Relaxed point defects in HfNaCuHgO4 (Pbcm)

Each is one defect in a periodic cell, named by the atoms that it adds and removes. Nearby atoms may have rearranged, and its site needn't be the most stable one. Unless it was free, the lattice is the bulk crystal's, which may come from another functional.

Ni in place of one Cu atom (Cu15Hf16Hg16Na16NiO64, charge +1, atomic moments summing to 2 μB), relaxed in r2SCAN:
128
Lattice="-6.9689 -11.3291 0 6.9689 -11.3291 0 -6.9689 0 11.9973" pbc="T T T"
Na -4.308 -12.746 0.002
Hf -0.826 -7.084 0.001
Hf -0.839 -1.428 -0.001
O -2.4 -19.226 1.026
O 2.403 -16.397 1.026
O -2.395 -13.561 1.027
O 4.577 -13.568 1.027
O -4.58 -10.721 1.029
O 2.392 -10.733 1.025
O -2.387 -7.9 1.026
O 2.39 -5.068 1.024
O -0.585 -22.337 1.156
O 0.558 -19.522 1.201
O -0.563 -16.72 1.167
O 0.583 -13.866 1.156
O -0.588 -11.019 1.151
O 0.598 -8.181 1.151
O -0.592 -5.345 1.151
O 0.592 -2.511 1.154
Hg -2.414 -19.285 2.996
Cu -0.515 -16.775 2.998
Hg -4.648 -16.458 2.997
Cu -6.368 -13.809 2.998
Cu 0.588 -13.836 2.998
Hg -2.349 -13.598 2.999
Cu -7.541 -10.966 2.998
Cu -0.597 -10.99 2.998
Hg -4.613 -10.806 2.999
Hg 2.33 -10.786 2.999
Cu 0.611 -8.151 2.999
Ni -6.424 -8.115 2.998
Hg -2.315 -7.959 2.999
Cu -0.605 -5.314 2.997
Hg -4.581 -5.096 2.998
Hg -2.337 -2.308 2.999
O -0.565 -16.719 4.83
O 0.583 -13.865 4.84
O -6.376 -13.84 4.843
O -7.553 -11.008 4.839
O -0.589 -11.018 4.845
O -6.412 -8.194 4.797
O 0.597 -8.182 4.846
O -0.593 -5.345 4.843
O -2.4 -19.228 4.968
O -4.58 -16.399 4.969
O -2.397 -13.559 4.97
O -4.579 -10.721 4.969
O 2.391 -10.732 4.972
O -2.389 -7.9 4.972
O -4.566 -5.068 4.971
O -2.392 -2.236 4.97
Na -2.668 -21.245 5.997
Na -4.322 -18.41 6
Hf -6.135 -15.58 5.997
Na -2.674 -15.565 5.993
Hf 0.845 -15.58 6.007
Hf -7.807 -12.756 5.998
Na -4.309 -12.743 5.999
Hf -0.836 -12.748 6.001
Hf -6.135 -9.939 6.024
Na -2.656 -9.91 6.003
Hf 0.835 -9.916 6.001
Hf -7.834 -7.078 6.034
Na -4.286 -7.063 6.017
Hf -0.827 -7.082 5.995
Na -2.651 -4.246 6.001
Na -4.307 -1.412 6.003
O -4.579 -20.422 7.03
O -2.402 -17.567 7.023
O -4.585 -14.75 7.022
O -9.349 -11.918 7.023
O -2.389 -11.924 7.024
O -4.593 -9.07 7.014
O -2.38 -6.253 7.022
O -4.577 -3.429 7.023
O -6.368 -17.315 7.148
O -7.567 -14.481 7.15
O -0.599 -14.498 7.142
O -6.365 -11.656 7.149
O 0.598 -11.659 7.147
O -7.568 -8.823 7.137
O -6.375 -5.999 7.144
O -0.594 -8.817 7.152
Hg -4.648 -20.339 9.002
Hg -2.33 -17.507 9.001
Cu -6.358 -17.354 8.996
Hg -4.64 -14.691 8.995
Cu -7.579 -14.52 9
Cu -0.611 -14.518 8.992
Hg -9.298 -11.862 8.998
Hg -2.329 -11.861 8.998
Cu -6.356 -11.687 9.001
Cu 0.612 -11.689 8.994
Hg -4.646 -9.01 8.993
Cu -7.574 -8.845 8.993
Cu -0.606 -8.844 9.001
Hg -2.329 -6.175 8.991
Cu -6.359 -6.024 8.995
Hg -4.641 -3.361 8.998
O -6.373 -17.329 10.847
O -6.37 -11.659 10.848
O -7.564 -8.819 10.842
O -6.37 -5.984 10.844
O -7.569 -3.151 10.843
O -6.365 -0.326 10.846
O -7.568 -20.153 10.856
O -7.565 -14.497 10.85
O -9.369 -17.564 10.969
O -4.576 -14.76 10.97
O -9.358 -11.925 10.972
O -2.381 -11.918 10.972
O -11.563 -9.068 10.981
O -4.58 -9.09 10.965
O -9.348 -6.254 10.971
O -4.585 -3.42 10.97
Hf -6.135 -21.268 11.969
Hf -7.832 -18.407 11.959
Na -9.64 -15.561 11.994
Hf -6.124 -15.582 11.987
Na -2.652 -15.577 11.994
Hf -7.804 -12.75 11.994
Na -4.308 -12.745 11.993
Na -9.627 -9.909 11.992
Hf -6.134 -9.916 11.994
Na -2.668 -9.912 11.995
Na -11.252 -7.063 11.98
Na -4.323 -7.077 11.991
Hf -6.135 -4.249 11.995

Ni in place of one Cu atom (Cu15Hf16Hg16Na16NiO64, charge +3, atomic moments summing to 4.1 μB), loosely relaxed in r2SCAN:
128
Lattice="-6.9689 -11.3291 0 6.9689 -11.3291 0 -6.9689 0 11.9973" pbc="T T T"
Hf 0.843 -15.579 0.001
Na 4.311 -15.579 -0.001
Na -4.302 -12.751 0.002
Na 4.303 -9.915 0
Na 2.651 -7.08 0.001
Hf -0.855 -1.432 0.003
O -2.387 -19.23 1.029
O 2.398 -16.403 1.027
O -2.393 -13.559 1.03
O 4.568 -13.573 1.028
O -4.584 -10.727 1.029
O 2.394 -10.733 1.025
O -2.386 -7.9 1.027
O 2.398 -5.066 1.026
O -0.583 -22.346 1.155
O 0.572 -19.53 1.248
O -0.569 -16.709 1.162
O 0.581 -13.855 1.16
O -0.577 -11.018 1.156
O 0.591 -8.187 1.157
O -0.577 -5.355 1.158
O 0.581 -2.523 1.158
Hg -2.394 -19.269 2.998
Cu -0.576 -16.67 2.999
Hg -4.603 -16.446 2.997
Cu -6.404 -13.834 2.998
Cu 0.572 -13.816 2.998
Hg -2.356 -13.627 2.999
Cu -7.55 -11.028 2.997
Cu -0.561 -10.995 2.998
Hg -4.615 -10.828 2.998
Hg 2.364 -10.797 2.998
Cu 0.573 -8.167 2.999
Ni -6.367 -8.146 2.998
Hg -2.349 -7.955 2.999
Cu -0.562 -5.331 2.997
Hg -4.609 -5.105 2.998
Hg -2.369 -2.303 2.999
O -6.398 -8.202 4.749
O -0.572 -16.709 4.835
O -6.388 -13.853 4.838
O 0.58 -13.854 4.837
O -7.552 -11.018 4.839
O -0.578 -11.017 4.84
O 0.589 -8.188 4.84
O -0.579 -5.355 4.837
O -2.387 -19.233 4.966
O -4.575 -16.398 4.969
O -2.397 -13.558 4.968
O -4.586 -10.727 4.966
O 2.394 -10.733 4.97
O -2.389 -7.9 4.972
O -4.573 -5.074 4.969
O -2.401 -2.243 4.969
Na -2.665 -21.249 5.994
Na -4.322 -18.413 5.993
Hf -0.887 -18.381 6.035
Hf -6.122 -15.58 6.003
Na -2.681 -15.556 5.999
Hf 0.842 -15.578 5.995
Hf -7.824 -12.761 5.993
Na -4.306 -12.747 5.997
Hf -0.844 -12.75 6.002
Hf -6.135 -9.964 6.033
Na -2.664 -9.912 6.001
Hf 0.848 -9.918 6.009
Na -4.278 -7.06 6.027
Hf -0.834 -7.084 6.003
Na -2.661 -4.252 5.997
Na -4.308 -1.415 6.006
O -4.568 -20.425 7.034
O -2.413 -17.563 7.027
O -4.581 -14.75 7.029
O -9.353 -11.923 7.028
O -2.395 -11.925 7.024
O -4.599 -9.074 7.011
O -2.383 -6.254 7.025
O -4.577 -3.439 7.023
O -7.55 -8.804 7.128
O -6.378 -17.308 7.157
O -7.555 -14.474 7.157
O -0.588 -14.486 7.154
O -6.372 -11.654 7.16
O 0.586 -11.65 7.155
O -0.576 -8.807 7.17
O -6.389 -5.99 7.155
Hg -4.624 -20.345 9.004
Hg -2.352 -17.511 9.002
Cu -6.392 -17.34 8.997
Hg -4.618 -14.7 9
Cu -7.542 -14.505 8.998
Cu -0.573 -14.505 8.994
Hg -9.319 -11.87 8.999
Hg -2.354 -11.869 8.995
Cu -6.39 -11.678 9.002
Cu 0.577 -11.677 8.992
Hg -4.624 -9.018 8.989
Cu -7.533 -8.825 8.98
Cu -0.565 -8.825 9.013
Hg -2.349 -6.181 8.991
Cu -6.393 -6.011 8.997
Hg -4.614 -3.371 8.994
O -6.385 -17.32 10.838
O -7.554 -14.485 10.838
O -6.381 -11.65 10.84
O -7.545 -8.808 10.823
O -6.377 -5.979 10.836
O -7.554 -3.145 10.835
O -6.372 -0.324 10.834
O -7.55 -20.133 10.866
O -9.378 -17.56 10.966
O -4.575 -14.769 10.97
O -9.362 -11.925 10.97
O -2.385 -11.922 10.967
O -11.566 -9.072 10.982
O -4.569 -9.092 10.96
O -9.349 -6.254 10.968
O -4.576 -3.423 10.964
Hf -6.133 -21.291 11.961
Hf -7.853 -18.38 11.958
Na -9.642 -15.553 11.994
Hf -7.811 -12.75 11.992
Na -4.307 -12.747 11.988
Na -9.632 -9.91 11.993
Hf -6.121 -9.917 11.985
Na -11.243 -7.061 11.972
Hf -7.801 -7.085 11.991
Hf -6.12 -4.249 11.989

Ni in place of one Cu atom (Cu15Hf16Hg16Na16NiO64, charge -1), loosely relaxed in r2SCAN:
128
Lattice="-6.9689 -11.3291 0 6.9689 -11.3291 0 -6.9689 0 11.9973" pbc="T T T"
Na -4.307 -12.747 0.005
Na 2.658 -12.746 0.003
Na -2.662 -9.905 0.002
Hf 0.823 -9.914 0.008
Na 2.657 -7.081 0.008
Na -4.317 -7.039 0.003
Hf 0.888 -15.596 0.108
Na -2.707 -4.282 0.131
O -2.399 -19.235 1.019
O -2.389 -13.567 1.024
O 4.584 -13.556 1.028
O -4.578 -10.724 1.015
O 2.386 -10.733 1.024
O -2.383 -7.891 1.018
O 2.396 -5.056 1.02
O -0.595 -22.343 1.15
O 0.548 -19.538 1.14
O -0.662 -16.662 1.143
O -0.601 -11.001 1.148
O 0.599 -8.167 1.149
O -0.575 -5.341 1.149
O 0.598 -2.513 1.147
O 2.345 -16.363 1.153
O 0.599 -13.801 1.156
Hg -2.279 -19.299 3
Cu -0.689 -16.646 3
Hg -4.622 -16.442 2.998
Cu -6.361 -13.823 2.999
Cu 0.618 -13.765 2.998
Hg -2.318 -13.626 3
Cu -0.611 -10.984 2.999
Cu -7.566 -10.947 2.999
Hg 2.321 -10.802 2.999
Hg -4.657 -10.701 2.999
Ni -6.373 -8.242 2.998
Cu 0.603 -8.135 2.998
Hg -2.351 -7.944 2.999
Hg -5.017 -6.154 3
Cu -0.573 -5.324 2.998
Hg -2.35 -2.3 3
O 0.598 -13.803 4.841
O -7.564 -11.014 4.848
O 0.6 -8.167 4.847
O -0.573 -5.341 4.847
O -4.622 -5.034 4.846
O -0.663 -16.662 4.856
O -6.371 -13.843 4.85
O -0.599 -11.002 4.85
O -6.425 -8.21 4.855
O -2.401 -19.235 4.98
O -4.573 -16.384 4.976
O -2.39 -13.565 4.975
O -4.577 -10.723 4.983
O 2.386 -10.734 4.974
O -2.38 -7.893 4.979
O -2.385 -2.226 4.972
Hf 0.888 -15.596 5.89
Na -2.703 -4.284 5.866
Na -2.664 -21.241 6
Na -4.314 -18.408 5.99
Hf -6.127 -15.572 6.016
Na -2.64 -15.576 6.012
Hf -7.801 -12.75 6.006
Hf -0.829 -12.764 6.01
Na -4.307 -12.743 5.996
Hf -6.136 -9.91 6.003
Na -2.659 -9.908 5.995
Hf 0.824 -9.914 5.99
Hf -7.814 -7.075 6.004
Hf -0.827 -7.071 5.999
Na -4.311 -7.038 5.995
Na -4.311 -1.416 5.997
O -4.588 -20.418 7.021
O -2.408 -17.6 7.041
O -4.576 -14.755 7.05
O -9.357 -11.92 7.027
O -2.393 -11.913 7.023
O -4.582 -9.063 7.024
O -2.382 -6.227 7.009
O -4.57 -3.435 6.993
O -0.593 -14.477 7.141
O -0.601 -8.812 7.143
O -6.364 -5.982 7.12
O -6.373 -17.308 7.168
O -7.551 -14.474 7.161
O -6.372 -11.653 7.152
O 0.595 -11.64 7.15
O -7.573 -8.819 7.163
Hg -4.647 -20.343 8.995
Hg -2.332 -17.507 9.012
Cu -6.362 -17.326 9.024
Hg -4.642 -14.7 9.03
Cu -7.569 -14.511 9.014
Cu -0.6 -14.511 8.982
Hg -9.301 -11.859 9.002
Hg -2.331 -11.859 8.995
Cu -6.362 -11.678 8.998
Cu 0.607 -11.679 8.997
Hg -4.649 -9.012 8.999
Cu -7.585 -8.843 9.006
Cu -0.615 -8.843 8.99
Hg -2.332 -6.178 8.984
Cu -6.36 -5.998 8.97
Hg -4.642 -3.371 8.965
O -7.573 -20.149 10.833
O -6.374 -11.64 10.845
O -6.374 -5.979 10.826
O -7.552 -3.145 10.834
O -6.373 -0.325 10.843
O -6.366 -17.309 10.875
O -7.562 -14.476 10.854
O -7.571 -8.812 10.853
O -4.574 -3.429 10.946
O -9.376 -17.602 10.954
O -4.571 -14.764 11.002
O -9.364 -11.913 10.974
O -2.389 -11.92 10.97
O -11.552 -9.064 10.97
O -4.59 -9.088 10.973
O -9.354 -6.227 10.986
Hf -6.136 -21.241 11.991
Hf -7.814 -18.404 11.992
Na -9.606 -15.578 11.984
Hf -7.799 -12.763 11.985
Na -2.665 -9.908 11.993
Hf -7.798 -7.07 11.996
Hf -6.128 -4.243 11.978
Hf -7.802 -1.421 11.99

Ni in place of one Cu atom (Cu15Hf16Hg16Na16NiO64, charge -3), relaxed in r2SCAN:
128
Lattice="-6.9689 -11.3291 0 6.9689 -11.3291 0 -6.9689 0 11.9973" pbc="T T T"
Na -4.305 -12.734 -0.001
Na 2.668 -12.743 0
Hf 0.819 -9.908 0.012
Na 4.28 -9.84 0.036
Na 2.689 -7.057 0.015
Hf -0.935 -18.416 0.079
Hf 0.895 -15.615 0.103
Na -2.708 -4.277 0.17
O -2.428 -19.077 1.04
O -2.394 -13.559 1.016
O 4.603 -13.536 1.017
O 2.343 -10.761 0.979
O -4.55 -10.699 1.002
O -2.385 -7.884 1.008
O 2.409 -5.035 1.015
O 0.524 -19.573 1.137
O -0.655 -16.618 1.139
O 0.6 -13.789 1.148
O -7.436 -11.097 1.109
O -0.626 -10.987 1.138
O 0.582 -8.165 1.145
O -0.559 -5.343 1.143
O 0.608 -2.532 1.136
O 2.344 -16.35 1.173
Hg -2.204 -20.354 2.993
Cu -0.694 -16.61 2.991
Hg -4.574 -16.46 2.991
Cu -6.356 -13.811 2.993
Cu 0.615 -13.762 2.991
Hg -2.312 -13.628 2.993
Cu -7.498 -11.016 2.995
Cu -0.607 -10.968 2.992
Hg -4.66 -10.682 2.995
Hg 2.422 -10.746 2.992
Ni -6.444 -8.287 2.992
Cu 0.59 -8.152 2.991
Hg -2.363 -7.934 2.992
Hg -5.047 -6.248 2.991
Cu -0.549 -5.331 2.99
Hg -2.325 -2.236 2.994
O -0.657 -16.618 4.843
O 0.6 -13.79 4.836
O -0.627 -10.988 4.846
O -6.447 -8.246 4.847
O 0.581 -8.167 4.838
O -0.561 -5.341 4.839
O -4.628 -5.021 4.811
O -2.432 -19.073 4.945
O -6.361 -13.86 4.852
O -7.436 -11.097 4.881
O -4.563 -16.362 4.968
O -2.396 -13.556 4.97
O 2.339 -10.764 5.004
O -4.547 -10.698 4.987
O -2.382 -7.887 4.976
O -2.367 -2.203 4.971
Na -2.71 -4.277 5.81
Na -2.693 -21.169 5.941
Hf -0.936 -18.414 5.905
Hf 0.893 -15.617 5.882
Na -4.287 -18.383 5.97
Hf -6.116 -15.578 6.013
Na -2.627 -15.568 5.998
Hf -0.82 -12.762 5.994
Hf -7.775 -12.747 6.024
Na -4.305 -12.731 5.992
Hf -6.13 -9.907 6.014
Na -2.646 -9.901 5.997
Hf 0.817 -9.909 5.973
Hf -0.83 -7.068 6
Na -4.329 -7.022 5.994
Na -4.304 -1.41 5.993
O -4.619 -20.377 7.015
O -9.339 -11.872 7.011
O -2.388 -11.913 7.024
O -4.558 -9.051 7.023
O -2.382 -6.192 6.972
O -4.552 -3.42 6.977
O -2.401 -17.536 7.072
O -4.571 -14.75 7.052
O -0.592 -14.462 7.136
O 0.59 -11.638 7.136
O -7.588 -8.826 7.139
O -6.337 -5.955 7.116
O -6.364 -17.315 7.165
O -7.544 -14.493 7.163
O -6.331 -11.67 7.185
O -0.622 -8.801 7.152
Hg -4.631 -3.367 8.948
Hg -4.658 -20.301 8.987
Hg -2.294 -17.422 9.029
Cu -6.345 -17.319 9.028
Hg -4.63 -14.696 9.035
Cu -7.565 -14.523 9.013
Cu -0.595 -14.523 8.972
Hg -9.284 -11.826 8.989
Hg -2.316 -11.83 8.996
Cu -6.338 -11.682 9.017
Cu 0.629 -11.682 8.972
Hg -4.657 -8.969 8.995
Cu -7.601 -8.831 8.979
Cu -0.632 -8.832 9.002
Hg -2.295 -6.093 8.951
Cu -6.345 -5.992 8.957
O -7.587 -20.157 10.842
O -7.559 -14.461 10.849
O -7.593 -8.803 10.829
O -6.363 -5.986 10.819
O -7.543 -3.164 10.821
O -6.33 -0.342 10.804
O -9.367 -17.538 10.908
O -6.337 -17.283 10.867
O -6.376 -11.639 10.852
O -4.568 -3.421 10.931
O -4.55 -14.748 11.005
O -9.358 -11.91 10.962
O -2.37 -11.877 10.974
O -11.53 -9.054 10.959
O -4.617 -9.047 10.967
O -9.349 -6.193 11.007
Hf -6.131 -21.236 11.972
Na -4.333 -18.352 11.982
Na -9.591 -15.57 11.983
Hf -7.79 -12.761 11.99
Na -9.62 -9.897 11.988
Hf -7.799 -7.07 11.98
Hf -6.113 -4.248 11.969
Hf -7.775 -1.419 11.963

Ni in place of one Cu atom (Cu15Hf16Hg16Na16NiO64, charge -2, atomic moments summing to 0.9 μB), relaxed in r2SCAN:
128
Lattice="-6.9689 -11.3291 0 6.9689 -11.3291 0 -6.9689 0 11.9973" pbc="T T T"
Na -4.309 -12.742 0.019
Na 2.656 -12.747 0.003
Hf 0.826 -9.914 0.009
Hf -0.83 -7.078 0.004
Na 2.66 -7.085 0.005
Hf 0.908 -15.603 0.115
Na 4.258 -15.595 0.096
Na -4.307 -7.034 0.061
O -2.407 -19.233 1.009
O -2.39 -13.566 1.02
O 4.58 -13.555 1.023
O -4.589 -10.72 1.005
O 2.394 -10.735 1.019
O -2.343 -7.936 0.994
O 2.395 -5.064 1.019
O -0.608 -22.349 1.138
O 0.499 -19.569 1.106
O -0.637 -16.683 1.139
O 2.364 -16.283 1.132
O 0.591 -13.792 1.149
O -0.598 -11 1.141
O 0.622 -8.165 1.143
O -0.574 -5.345 1.147
O 0.592 -2.517 1.145
Hg -2.251 -19.307 2.997
Cu -0.59 -16.718 2.995
Hg -4.628 -16.461 2.996
Cu -6.372 -13.833 2.994
Cu 0.617 -13.763 2.993
Hg -2.317 -13.619 2.995
Cu -0.609 -10.981 2.993
Cu -7.572 -10.912 2.994
Hg 2.327 -10.803 2.994
Hg -4.679 -10.647 2.996
Ni -6.407 -8.284 2.991
Cu 0.607 -8.132 2.994
Hg -2.392 -7.959 2.998
Hg -4.822 -6.311 3.002
Cu -0.584 -5.331 2.995
Hg -2.365 -2.319 2.996
O -6.379 -13.845 4.844
O 0.587 -13.793 4.838
O -7.578 -11.021 4.85
O -0.599 -10.999 4.845
O 0.62 -8.164 4.845
O -0.574 -5.343 4.843
O -0.639 -16.682 4.851
O -6.485 -8.244 4.877
O -4.605 -4.954 4.865
O -2.414 -19.228 4.984
O -4.573 -16.389 4.972
O -2.395 -13.563 4.97
O -4.589 -10.717 4.985
O 2.393 -10.737 4.969
O -2.342 -7.933 5.003
O -2.393 -2.223 4.968
Hf 0.905 -15.603 5.878
Na -2.715 -4.262 5.898
Na -2.66 -21.239 5.998
Na -4.315 -18.41 5.988
Hf -6.13 -15.577 6.011
Na -2.634 -15.577 6.002
Hf -7.807 -12.751 5.999
Hf -0.83 -12.767 6.009
Na -4.314 -12.74 5.973
Hf -6.15 -9.907 6.005
Na -2.67 -9.913 5.997
Hf 0.825 -9.914 5.978
Hf -7.813 -7.081 6.003
Hf -0.826 -7.075 5.989
Na -4.296 -7.025 5.95
Na -4.319 -1.419 5.988
O -4.587 -20.423 7.019
O -2.415 -17.594 7.04
O -4.579 -14.743 7.022
O -9.364 -11.925 7.024
O -2.403 -11.91 7.015
O -4.593 -9.046 7.017
O -2.373 -6.22 7.006
O -4.584 -3.404 7.023
O -7.56 -14.483 7.149
O -0.612 -14.464 7.147
O 0.595 -11.639 7.142
O -0.59 -8.818 7.134
O -6.356 -5.99 7.121
O -6.361 -17.306 7.168
O -6.379 -11.665 7.15
O -7.591 -8.83 7.181
Hg -4.653 -20.333 8.993
Hg -2.332 -17.5 9.011
Cu -6.348 -17.329 9.022
Hg -4.66 -14.668 9.004
Cu -7.581 -14.511 9.002
Cu -0.612 -14.509 8.983
Hg -9.306 -11.861 8.999
Hg -2.337 -11.862 8.988
Cu -6.365 -11.686 8.995
Cu 0.605 -11.688 8.988
Hg -4.656 -8.999 8.992
Cu -7.592 -8.851 9.015
Cu -0.622 -8.853 8.974
Hg -2.328 -6.168 8.98
Cu -6.351 -6.003 8.968
Hg -4.661 -3.339 8.988
O -7.594 -20.163 10.809
O -7.58 -14.466 10.838
O -6.373 -11.639 10.841
O -6.365 -5.978 10.823
O -7.558 -3.155 10.835
O -6.377 -0.338 10.833
O -6.355 -17.319 10.869
O -7.562 -8.819 10.855
O -9.38 -17.597 10.95
O -4.579 -14.734 10.968
O -9.371 -11.909 10.972
O -2.392 -11.926 10.963
O -11.561 -9.051 10.968
O -4.587 -9.093 10.966
O -9.347 -6.226 10.985
O -4.574 -3.418 10.969
Hf -6.148 -21.24 11.98
Hf -7.81 -18.411 11.986
Na -9.598 -15.583 11.991
Hf -7.797 -12.768 11.975
Na -9.639 -9.91 11.991
Na -2.659 -9.908 11.987
Hf -6.13 -4.248 11.977
Hf -7.805 -1.425 11.988
